Relaxed structures from a DFT study of an O vacancy near the interface of amorphous Al2O3 on amorphous InGa3Zn2O8

They can include metastable forms and reference structures, such as a clean host or a free molecule. Learned potentials proposed many of the starting structures, and made any amorphous part.

A reaction's end (Al52Ga30H2In10O157Zn20, charge +2), relaxed in r2SCAN:
271
Lattice="11 0 0 0 11 0 0 0 25.3497" pbc="T T T"
O 0.211 9.941 0.221
Ga 8.379 3.81 0.296
In 2.454 3.845 0.442
Zn 7.367 0.274 0.558
Zn 3.705 0.576 0.645
H 5.997 7.27 0.609
Ga 9.46 9.094 0.837
Ga 5.42 4.849 1.025
O 3.695 5.502 1.013
Ga 3.077 7.269 1.138
H 6.481 7.623 1.071
O 5.759 3.02 1.201
O 8.92 5.402 1.162
In 10.893 6.167 1.242
O 1.318 7.788 1.305
O 3.027 2.227 1.649
O 9.022 2.771 1.687
O 3.207 10.049 1.702
O 0.33 0.939 1.781
Zn 10.943 2.836 1.763
Zn 1.323 9.929 1.905
O 6.161 0.263 2.134
O 8.877 10.521 2.051
O 0.848 4.447 2.263
O 9.733 7.795 2.273
Ga 5.978 1.977 2.671
O 5.883 5.501 2.723
O 3.901 7.737 2.73
Zn 8.247 6.357 2.76
O 7.13 7.934 2.964
Ga 10.138 0.35 3.154
Ga 2.792 1.968 3.434
Zn 8.685 3.595 3.354
Ga 3.785 9.799 3.419
In 7.227 9.95 3.411
Ga 5.538 7.258 3.461
O 0.273 9.837 3.595
O 0.849 6.682 3.838
O 7.229 2.386 3.938
O 4.605 2.507 3.874
Ga 10.624 8.064 3.893
Zn 4.746 4.548 3.971
O 2.828 0.293 4.1
Ga 1.22 4.767 4.051
O 9.928 1.847 4.285
O 8.606 5.209 4.301
O 5.367 9.598 4.331
Zn 2.667 7.101 4.409
O 1.711 2.909 4.535
O 3.042 5.197 4.626
O 8.617 10.64 4.848
O 2.906 8.877 5.009
Zn 1.539 10.326 5.103
Ga 8.231 1.462 5.234
O 5.103 7.138 5.24
Ga 5.429 2.391 5.59
O 5.853 4.212 5.629
O 9.924 7.965 5.565
O 0.435 4.656 5.772
Zn 10.616 2.874 5.892
Ga 4.566 8.812 5.997
O 6.572 1.046 6.082
In 7.757 4.957 6.236
O 8.669 2.822 6.513
In 2.352 3.823 6.514
Zn 4.729 5.776 6.502
Zn 10.686 6.32 6.527
O 3.976 2.414 6.728
In 9.062 9.536 6.663
O 0.482 10.283 6.654
O 4.481 10.416 6.972
O 7.026 9.115 7.158
O 1.3 7.065 7.345
O 0.9 2.422 7.426
O 9.168 5.696 7.48
Ga 6.257 10.763 7.453
O 3.468 5.075 7.73
O 6.273 5.928 7.689
Ga 0.801 8.733 7.729
Zn 1.462 0.543 7.756
O 4.173 8.015 7.812
O 8.783 0.209 8.073
Ga 4.393 1.929 8.444
O 10.068 8.809 8.437
In 8.027 2.199 8.522
O 6.091 1.207 8.677
Zn 2.779 6.675 8.672
Ga 3.811 9.774 8.67
In 6.154 7.798 8.769
O 1.968 9.544 8.849
O 3.116 0.729 8.885
Ga 5.531 4.805 9.071
Ga 0.373 2.714 9.212
O 7.176 3.98 9.213
Zn 8.82 5.106 9.267
O 9.664 3.206 9.543
O 5.511 9.755 9.526
O 4.488 3.31 9.649
O 0.226 0.852 9.693
O 1.593 3.95 9.825
Ga 9.563 10.918 9.775
Ga 9.484 7.903 9.915
O 4.878 6.287 9.988
O 7.755 7.338 9.985
Zn 1.881 0.036 10.357
O 10.041 6.229 10.393
Zn 6.284 0.267 10.551
O 8.197 1.011 10.553
O 2.049 6.928 10.569
Ga 3.07 3.362 10.817
O 9.805 9.471 10.972
In 0.725 5.387 11.203
O 3.017 9.79 11.251
O 2.444 1.752 11.483
In 9.151 2.601 11.678
Zn 7.872 6.314 11.736
Ga 4.476 6.354 11.785
Ga 2.194 8.286 11.84
O 5.318 1.036 12.049
O 3.544 4.673 12.041
O 0.002 3.523 12.082
O 8.226 4.469 12.16
O 6.108 6.897 12.438
Zn 3.665 0.177 12.469
Ga 1.053 1.565 12.75
O 10.284 1.046 12.801
Ga 9.875 9.124 12.833
O 3.494 7.475 12.934
O 8.536 7.842 12.971
O 0.653 8.342 12.98
O 0.682 5.647 13.309
O 1.964 0.055 13.443
Ga 6.197 1.867 13.397
Ga 6.779 8.254 13.538
O 8.043 2.115 13.628
O 6.006 3.68 13.676
Zn 4.127 4.112 13.757
Al 7.838 4.102 13.841
O 6.612 10.051 13.773
Al 0.161 4.064 13.855
O 1.368 2.772 14.047
Al 0.74 7.082 14.27
O 9.734 10.029 14.436
Ga 9.463 0.945 14.572
O 9.546 4.037 14.621
O 7.519 5.615 14.821
Al 3.77 7.509 14.754
O 4.227 5.715 14.986
O 5.55 1.376 15.12
O 5.785 7.636 15.088
O 3.398 9.307 15.056
Al 2.034 10.483 15.076
O 2.133 6.835 15.277
O 10.379 7.293 15.341
Al 6.52 10.866 15.304
O 3.339 3.426 15.501
Al 5.892 5.815 15.627
Al 8.818 6.505 15.722
Al 1.532 2.5 15.812
Al 2.57 5.13 15.819
O 8.106 0.395 15.924
O 10.571 1.906 15.908
O 0.868 4.298 15.877
Al 9.993 9.01 15.934
O 2.362 0.931 16.033
O 0.736 9.668 16.019
O 8.31 8.223 16.093
Al 4.851 2.714 16.168
Al 9.863 3.575 16.39
O 5.861 4.156 16.493
O 5.787 9.837 16.507
Al 6.631 8.242 16.726
Al 4.122 9.379 16.676
O 8.166 2.913 17.021
O 9.051 5.213 16.97
O 4.142 7.681 17.045
O 6.717 6.412 17.208
Al 7.36 4.468 17.397
Al 8.082 1.234 17.484
O 2.677 5.289 17.57
O 4.435 1.976 17.683
Al 1.255 9.654 17.735
O 3.04 10.202 17.691
O 1.664 2.567 17.751
Al 2.82 1.039 17.898
Al 2.912 6.968 18.057
O 10.301 9.155 18.111
O 10.455 3.505 18.193
O 1.506 7.995 18.223
Al 1.289 4.34 18.302
O 6.66 0.653 18.363
O 9.468 0.826 18.515
Al 0.042 1.814 18.515
O 6.931 8.604 18.453
O 1.039 0.222 18.567
O 0.265 5.782 18.581
Al 9.593 5.132 18.894
Al 7.351 6.91 18.943
Al 10.861 7.493 18.932
O 7.544 4.899 19.126
O 9.105 6.928 19.052
Al 5.269 1.636 19.254
Al 6.527 10.127 19.385
Al 9.574 10.252 19.368
O 3.52 0.963 19.686
O 3.515 6.743 19.709
O 4.988 9.336 19.945
O 1.998 4.223 20.054
O 0.603 1.901 20.221
O 6.049 3.001 20.194
O 6.134 6.635 20.276
O 8.068 9.983 20.285
Al 1.154 0.16 20.439
Al 4.753 7.715 20.54
Al 6.293 4.785 20.589
O 9.906 4.805 20.614
O 2.287 9.723 20.617
O 5.861 0.534 20.655
O 0.275 7.561 20.672
Al 3.935 10.554 20.71
Al 3.003 5.466 20.813
O 10.579 10.383 20.784
Al 1.413 3.013 21.247
Al 6.781 1.88 21.546
O 4.489 4.775 21.515
Al 0.155 5.862 21.454
Al 1.8 8.174 21.557
O 8.455 2.605 21.874
O 1.876 6.257 21.892
O 3.729 8.039 21.98
Al 7.941 9.961 22.042
Al 9.029 4.332 22.1
O 7.307 4.985 22.094
O 1.206 0.456 22.229
O 2.832 2.508 22.267
O 0.479 3.943 22.379
O 4.017 10.933 22.49
Al 10.823 10.298 22.615
O 7.506 0.535 22.734
Al 4.26 3.455 22.696
O 6.489 9.248 22.68
O 9.955 6.009 22.761
O 9.338 9.17 22.764
O 5.779 2.594 22.853
Al 2.631 0.882 23.065
O 0.956 8.881 23.055
Al 8.738 1.738 23.459
Al 9.464 7.517 23.458
Al 5.448 10.601 23.492
Al 6.774 5.767 23.576
Al 4.122 7.939 23.677
O 10.156 0.666 23.838
O 5.406 6.786 23.86
O 7.842 7.107 23.942
O 9.345 3.694 23.96
Al 0.112 4.006 24.067
Al 6.667 8.395 24.306
O 4.149 3.516 24.471
O 5.04 9.201 24.565
O 2.192 0.591 24.71
Al 5.814 2.536 24.711
O 2.747 7.802 24.708
O 5.296 0.806 24.815
Al 1.028 8.425 24.825
O 7.635 2.029 24.894
O 6.692 4.61 24.943
O 0.968 5.214 24.996
O 10.331 7.702 24.977
O 0.612 2.654 25.127
Al 0.463 0.801 25.223
O 7.793 9.416 25.318

A reaction's end (Al52Ga30H2In10O157Zn20, charge +2), relaxed in r2SCAN:
271
Lattice="11 0 0 0 11 0 0 0 25.3497" pbc="T T T"
O 7.797 9.28 0.147
Ga 8.426 3.813 0.198
O 0.239 9.92 0.248
In 2.57 3.916 0.429
Zn 7.384 0.235 0.639
Zn 3.631 0.633 0.674
Ga 9.528 9.098 0.846
H 6.298 6.769 0.856
Ga 5.641 5.197 0.971
O 8.939 5.415 1.126
O 3.804 5.538 1.096
Ga 3.167 7.303 1.126
O 5.83 3.256 1.246
In 10.937 6.165 1.183
O 1.382 7.742 1.247
O 9.068 2.787 1.601
O 3.01 2.279 1.655
Zn 0 2.852 1.658
O 3.226 10.068 1.73
O 0.358 0.946 1.768
Zn 1.341 9.943 1.908
O 8.891 10.561 2.055
O 6.154 0.335 2.184
O 0.821 4.473 2.261
O 9.805 7.831 2.265
Ga 5.951 2.085 2.632
Zn 8.327 6.523 2.607
O 3.909 7.743 2.779
O 5.868 5.52 3.024
O 7.161 7.972 3.049
Ga 10.15 0.413 3.131
Zn 8.699 3.57 3.276
Ga 2.75 1.985 3.432
In 7.232 10.007 3.426
H 6.75 5.257 3.498
Ga 3.764 9.819 3.458
Ga 5.541 7.467 3.64
O 0.274 9.88 3.594
O 7.208 2.431 3.915
O 4.562 2.523 3.87
O 0.811 6.711 3.853
Ga 10.628 8.118 3.919
Zn 4.554 4.527 4.024
Ga 1.143 4.784 4.05
O 2.832 0.322 4.128
O 8.197 5.205 4.125
O 9.878 1.906 4.256
O 5.36 9.495 4.324
Zn 2.632 7.127 4.396
O 1.665 2.918 4.533
O 2.927 5.222 4.667
O 8.608 10.681 4.864
O 2.857 8.903 5.034
Zn 1.513 10.379 5.12
Ga 8.165 1.489 5.216
O 5.003 7.142 5.365
Ga 5.352 2.372 5.597
O 9.865 7.986 5.554
O 5.767 4.193 5.67
O 0.309 4.656 5.735
Zn 10.553 2.855 5.912
O 6.496 1.009 6.02
Ga 4.444 8.787 6.111
In 7.68 4.943 6.222
O 8.597 2.834 6.503
In 2.264 3.82 6.51
Zn 10.645 6.349 6.528
Zn 4.674 5.718 6.583
O 0.43 10.317 6.644
O 3.902 2.408 6.733
In 9.028 9.567 6.67
O 4.426 10.411 7.014
O 7.002 9.129 7.181
O 1.245 7.108 7.329
O 0.853 2.415 7.424
O 9.109 5.693 7.426
Ga 6.208 10.768 7.454
O 3.315 5.093 7.718
O 6.237 5.91 7.728
Ga 0.756 8.772 7.727
Zn 1.454 0.539 7.787
O 4.11 8.036 7.925
O 8.79 0.241 8.07
Ga 4.378 1.967 8.449
O 10.029 8.841 8.443
In 8.035 2.21 8.541
O 6.084 1.244 8.643
Zn 2.703 6.683 8.679
In 6.136 7.809 8.798
O 1.912 9.627 8.823
Ga 3.781 9.806 8.778
O 3.121 0.763 8.929
Ga 0.381 2.726 9.228
Ga 5.606 4.817 9.175
Zn 8.848 5.128 9.247
O 7.223 3.987 9.278
O 9.677 3.229 9.534
O 5.533 9.793 9.53
O 4.495 3.35 9.646
O 0.222 0.872 9.71
O 1.607 3.955 9.828
Ga 9.567 10.925 9.77
Ga 9.477 7.925 9.934
O 4.91 6.295 10.032
O 7.758 7.327 9.982
O 10.079 6.248 10.331
Zn 1.868 0.082 10.395
Zn 6.308 0.293 10.549
O 8.208 1.03 10.549
O 2.044 6.949 10.564
Ga 3.08 3.381 10.832
O 9.811 9.489 10.977
In 0.728 5.399 11.201
O 3.052 9.793 11.182
O 2.466 1.763 11.495
In 9.181 2.612 11.683
Zn 7.881 6.317 11.748
Ga 4.499 6.364 11.825
Ga 2.219 8.301 11.836
O 5.336 1.049 12.038
O 0.027 3.536 12.075
O 3.558 4.688 12.054
O 8.254 4.481 12.153
Zn 3.7 0.166 12.458
O 6.134 6.909 12.456
O 10.315 1.047 12.797
Ga 1.086 1.556 12.772
Ga 9.902 9.14 12.842
O 3.518 7.509 12.938
O 8.563 7.855 12.953
O 0.68 8.359 12.965
O 0.697 5.667 13.293
O 2.005 0.032 13.429
Ga 6.22 1.876 13.391
Ga 6.814 8.266 13.55
O 8.067 2.121 13.611
O 6.027 3.689 13.655
Zn 4.142 4.119 13.771
Al 7.87 4.103 13.835
O 6.63 10.062 13.764
Al 0.203 4.079 13.854
O 1.42 2.79 14.031
Al 0.768 7.098 14.26
O 9.769 10.036 14.444
Ga 9.494 0.951 14.576
O 9.582 4.034 14.598
O 7.551 5.616 14.804
Al 3.8 7.526 14.78
O 4.259 5.729 14.982
O 5.571 1.381 15.106
O 5.825 7.641 15.089
O 3.451 9.325 15.06
Al 2.075 10.482 15.084
O 2.16 6.848 15.259
O 10.407 7.301 15.326
Al 6.541 10.869 15.301
O 3.362 3.451 15.512
Al 5.926 5.816 15.617
Al 8.85 6.507 15.712
Al 1.569 2.522 15.803
Al 2.598 5.167 15.845
O 8.13 0.396 15.907
O 10.617 1.914 15.88
O 0.899 4.316 15.853
Al 10.029 9.009 15.949
O 2.382 0.949 16.012
O 0.776 9.658 16.011
O 8.339 8.226 16.073
Al 4.874 2.721 16.154
Al 9.911 3.583 16.373
O 5.896 4.152 16.474
O 5.826 9.838 16.515
Al 6.668 8.238 16.721
Al 4.159 9.381 16.695
O 9.105 5.212 16.94
O 8.208 2.905 16.955
O 4.173 7.676 17.02
O 6.777 6.397 17.184
Al 7.42 4.457 17.348
Al 8.106 1.242 17.464
O 4.438 1.966 17.648
O 2.714 5.329 17.595
O 1.694 2.58 17.747
Al 1.278 9.634 17.736
O 3.04 10.208 17.659
Al 2.821 1.035 17.885
O 10.32 9.132 18.077
O 10.475 3.488 18.18
Al 3.015 6.998 18.154
O 1.547 7.978 18.239
O 6.674 0.67 18.336
Al 1.359 4.346 18.339
O 6.994 8.585 18.445
O 9.496 0.826 18.482
Al 0.069 1.812 18.506
O 1.053 0.218 18.556
O 0.291 5.741 18.632
Al 9.614 5.076 18.922
Al 7.399 6.882 18.911
Al 10.902 7.46 18.944
O 7.637 4.806 19.08
O 9.146 6.887 19.073
Al 5.258 1.609 19.199
Al 6.529 10.116 19.336
Al 9.581 10.247 19.33
O 3.532 0.968 19.664
O 3.627 6.819 19.789
O 4.928 9.371 19.756
O 6.032 2.987 20.142
O 2.095 4.235 20.064
O 6.148 6.509 20.131
O 0.634 1.899 20.218
O 8.079 10.065 20.241
Al 1.15 0.148 20.444
Al 6.331 4.757 20.501
O 5.85 0.524 20.629
O 9.918 4.691 20.645
O 2.295 9.745 20.629
O 0.322 7.522 20.675
Al 5.069 7.854 20.715
O 10.596 10.324 20.738
Al 3.952 10.537 20.68
Al 3.098 5.52 20.833
Al 1.476 3.015 21.219
Al 6.681 1.888 21.461
O 4.544 4.743 21.55
Al 0.196 5.812 21.466
Al 1.864 8.143 21.537
O 6.365 8.558 21.838
O 1.92 6.239 21.914
Al 7.738 9.579 21.911
O 8.362 2.351 21.962
O 7.335 4.887 22.025
O 3.732 8.083 21.976
Al 9.036 4.204 22.125
O 1.145 0.415 22.252
O 2.844 2.438 22.253
O 0.558 3.941 22.363
O 4.058 10.921 22.509
Al 10.765 10.195 22.553
Al 4.257 3.401 22.674
O 9.989 5.986 22.748
O 9.254 9.063 22.692
O 7.239 0.082 22.906
O 5.74 2.457 22.855
Al 2.608 0.814 23.044
O 0.947 8.839 23.041
Al 8.555 1.365 23.456
Al 6.758 5.732 23.46
Al 9.466 7.461 23.457
Al 4.266 8.018 23.607
Al 5.511 10.842 23.555
O 10.069 0.498 23.84
O 9.386 3.745 23.923
Al 0.156 3.977 24.035
O 5.397 6.725 23.96
O 7.85 7.018 23.979
O 5.395 9.235 24.324
O 4.16 3.542 24.434
O 2.178 0.531 24.699
O 2.925 8.007 24.738
Al 5.821 2.653 24.761
O 6.736 4.488 24.77
Al 6.681 8.076 24.778
Al 1.101 8.431 24.8
O 5.231 0.916 24.942
O 7.622 1.921 24.883
O 1.04 5.174 24.981
O 10.37 7.698 24.961
O 0.611 2.602 25.071
Al 0.447 0.767 25.177

A reaction's end (Al52Ga30H2In10O157Zn20, charge +2), relaxed in r2SCAN:
271
Lattice="11 0 0 0 11 0 0 0 25.3497" pbc="T T T"
O 0.216 9.945 0.218
Ga 8.38 3.813 0.289
In 2.456 3.849 0.432
Zn 7.34 0.275 0.546
Zn 3.711 0.583 0.642
H 5.993 7.278 0.612
Ga 9.459 9.102 0.835
Ga 5.421 4.86 1.025
O 3.694 5.504 1.015
Ga 3.076 7.271 1.142
H 6.477 7.633 1.073
O 5.752 3.029 1.198
O 8.913 5.407 1.158
In 10.887 6.171 1.242
O 1.317 7.788 1.31
O 3.024 2.237 1.649
O 9.028 2.778 1.682
O 3.209 10.062 1.708
O 0.333 0.947 1.773
Zn 10.949 2.845 1.752
Zn 1.325 9.935 1.901
O 8.876 10.527 2.05
O 6.154 0.272 2.137
O 0.839 4.459 2.269
O 9.731 7.803 2.276
Ga 5.976 1.988 2.668
O 5.885 5.511 2.723
O 3.9 7.744 2.732
Zn 8.245 6.368 2.753
O 7.128 7.944 2.965
Ga 10.139 0.362 3.143
Zn 8.687 3.61 3.343
Ga 2.788 1.979 3.433
Ga 3.787 9.818 3.424
In 7.226 9.96 3.407
Ga 5.538 7.267 3.461
O 0.273 9.848 3.593
O 7.231 2.402 3.929
O 4.603 2.519 3.873
O 0.847 6.694 3.851
Ga 10.622 8.076 3.893
Zn 4.741 4.559 3.964
O 2.828 0.308 4.107
Ga 1.218 4.779 4.054
O 9.931 1.853 4.282
O 8.61 5.221 4.293
O 5.367 9.612 4.337
Zn 2.67 7.113 4.398
O 1.71 2.921 4.539
O 3.041 5.209 4.626
O 8.61 10.651 4.848
O 2.904 8.888 5.01
Zn 1.536 10.336 5.102
Ga 8.232 1.477 5.224
O 5.105 7.15 5.242
Ga 5.425 2.407 5.588
O 5.852 4.226 5.623
O 9.928 7.982 5.569
O 0.435 4.667 5.777
Zn 10.621 2.88 5.886
Ga 4.562 8.822 5.998
O 6.573 1.066 6.077
In 7.76 4.97 6.225
O 8.668 2.84 6.501
In 2.35 3.833 6.518
Zn 4.732 5.783 6.498
Zn 10.687 6.332 6.525
O 3.978 2.426 6.733
In 9.062 9.552 6.657
O 0.488 10.296 6.659
O 4.481 10.428 6.976
O 7.029 9.129 7.168
O 0.9 2.431 7.426
O 1.282 7.08 7.374
Ga 6.259 10.779 7.436
O 9.16 5.72 7.473
O 3.469 5.088 7.727
O 6.274 5.936 7.689
Ga 0.797 8.754 7.744
Zn 1.47 0.557 7.761
O 4.173 8.028 7.811
O 8.788 0.231 8.05
Ga 4.398 1.938 8.447
In 8.025 2.208 8.505
O 10.063 8.863 8.461
O 6.093 1.207 8.677
Zn 2.789 6.694 8.664
Ga 3.814 9.787 8.675
In 6.154 7.807 8.771
O 3.118 0.745 8.899
O 1.972 9.56 8.86
Ga 5.535 4.816 9.071
Ga 0.37 2.724 9.213
O 7.177 3.985 9.221
Zn 8.82 5.116 9.257
O 9.656 3.211 9.524
O 5.5 9.75 9.547
O 0.228 0.86 9.69
O 4.494 3.32 9.652
Ga 9.573 10.906 9.745
O 1.605 3.96 9.806
Ga 9.482 7.916 9.923
O 4.878 6.296 9.987
O 7.758 7.337 9.985
Zn 1.88 0.057 10.371
O 10.056 6.241 10.368
O 8.202 0.996 10.538
Zn 6.285 0.262 10.551
O 2.072 6.954 10.572
Ga 3.074 3.375 10.815
O 9.806 9.479 10.983
In 0.749 5.415 11.163
O 3.006 9.814 11.274
O 2.444 1.78 11.51
In 9.127 2.586 11.653
Zn 7.867 6.316 11.739
Ga 4.47 6.369 11.782
Ga 2.198 8.303 11.858
O 5.319 1.045 12.044
O 10.993 3.524 11.995
O 3.53 4.691 12.04
O 8.254 4.476 12.169
O 6.106 6.902 12.435
Zn 3.669 0.193 12.483
O 10.291 1.088 12.822
Ga 1.065 1.594 12.785
Ga 9.873 9.124 12.838
O 3.495 7.483 12.944
O 8.533 7.843 12.969
O 0.655 8.346 12.99
O 0.635 5.652 13.286
Ga 6.191 1.879 13.394
O 1.967 0.091 13.464
Ga 6.776 8.259 13.538
O 8.038 2.127 13.625
O 6.004 3.694 13.656
Al 0.068 4.063 13.713
Zn 4.127 4.133 13.756
Al 7.835 4.105 13.843
O 6.612 10.058 13.767
O 1.296 2.851 14.081
Al 0.728 7.073 14.269
O 9.737 10.036 14.435
Ga 9.463 0.952 14.581
O 9.557 4.044 14.627
O 7.522 5.618 14.819
Al 3.765 7.51 14.77
O 4.234 5.72 14.993
O 5.545 1.384 15.113
O 5.789 7.641 15.086
O 3.385 9.312 15.052
Al 2.025 10.492 15.09
O 2.124 6.806 15.264
O 10.374 7.294 15.345
Al 6.52 10.874 15.299
O 3.333 3.429 15.489
Al 5.898 5.819 15.629
Al 8.812 6.509 15.735
Al 1.494 2.506 15.843
Al 2.589 5.125 15.847
O 8.105 0.399 15.921
O 10.566 1.906 15.917
Al 9.991 9.014 15.939
O 2.35 0.947 16.034
O 0.731 9.673 16.026
O 0.895 4.287 16.109
O 8.307 8.231 16.093
Al 4.842 2.717 16.167
Al 9.876 3.579 16.407
O 5.861 4.156 16.486
O 5.784 9.845 16.499
Al 6.628 8.249 16.724
Al 4.118 9.394 16.669
O 8.162 2.909 17.013
O 9.045 5.209 16.971
O 4.134 7.694 17.023
O 6.716 6.418 17.205
Al 7.359 4.46 17.398
Al 8.084 1.234 17.487
O 2.734 5.304 17.591
O 4.431 1.978 17.682
Al 1.248 9.653 17.744
O 3.031 10.209 17.684
O 1.656 2.532 17.792
Al 2.814 1.042 17.91
Al 2.926 6.983 18.067
O 10.296 9.147 18.11
O 10.424 3.489 18.221
Al 1.266 4.351 18.194
O 1.508 7.995 18.225
O 6.657 0.652 18.358
O 9.464 0.82 18.523
O 6.926 8.607 18.452
O 1.025 0.206 18.593
Al 0.038 1.813 18.552
O 0.251 5.784 18.557
Al 9.591 5.126 18.901
Al 7.348 6.911 18.945
Al 10.86 7.484 18.932
O 7.533 4.899 19.124
O 9.099 6.925 19.058
Al 5.269 1.634 19.251
Al 6.527 10.13 19.388
Al 9.576 10.245 19.371
O 3.528 0.957 19.686
O 3.522 6.766 19.719
O 4.99 9.338 19.948
O 1.978 4.238 20.025
O 6.047 3 20.191
O 0.593 1.885 20.256
O 6.136 6.639 20.282
O 8.068 9.98 20.286
Al 1.146 0.146 20.457
Al 6.285 4.786 20.585
O 9.899 4.804 20.622
Al 4.761 7.722 20.559
O 2.287 9.715 20.622
O 5.872 0.535 20.654
O 0.279 7.545 20.671
Al 3.931 10.549 20.715
Al 2.996 5.463 20.785
O 10.572 10.368 20.796
Al 1.418 3.034 21.223
Al 6.774 1.882 21.543
O 4.484 4.773 21.497
Al 0.166 5.844 21.461
Al 1.803 8.161 21.559
O 8.448 2.595 21.877
O 1.89 6.254 21.89
O 3.732 8.053 21.992
Al 7.94 9.955 22.041
Al 9.019 4.33 22.101
O 7.3 4.982 22.095
O 1.208 0.424 22.248
O 2.827 2.505 22.253
O 0.497 3.96 22.373
O 4.027 10.942 22.491
Al 10.82 10.283 22.625
Al 4.252 3.457 22.682
O 6.49 9.234 22.667
O 7.482 0.524 22.751
O 5.772 2.597 22.849
O 9.964 6.003 22.771
O 9.332 9.166 22.773
Al 2.634 0.884 23.063
O 0.947 8.859 23.058
Al 8.731 1.734 23.462
Al 9.469 7.512 23.461
Al 5.472 10.617 23.48
Al 6.769 5.771 23.574
Al 4.127 7.958 23.684
O 10.149 0.664 23.84
O 5.406 6.797 23.868
O 7.844 7.104 23.943
O 9.346 3.694 23.953
Al 0.112 4.02 24.057
Al 6.67 8.396 24.301
O 4.142 3.52 24.46
O 5.053 9.219 24.561
O 2.199 0.605 24.712
Al 5.81 2.55 24.706
O 2.754 7.817 24.718
O 5.306 0.814 24.818
Al 1.029 8.422 24.828
O 7.632 2.04 24.893
O 6.687 4.612 24.938
O 0.967 5.222 24.998
O 10.327 7.706 24.984
O 0.611 2.663 25.118
Al 0.465 0.808 25.215
O 7.791 9.42 25.317
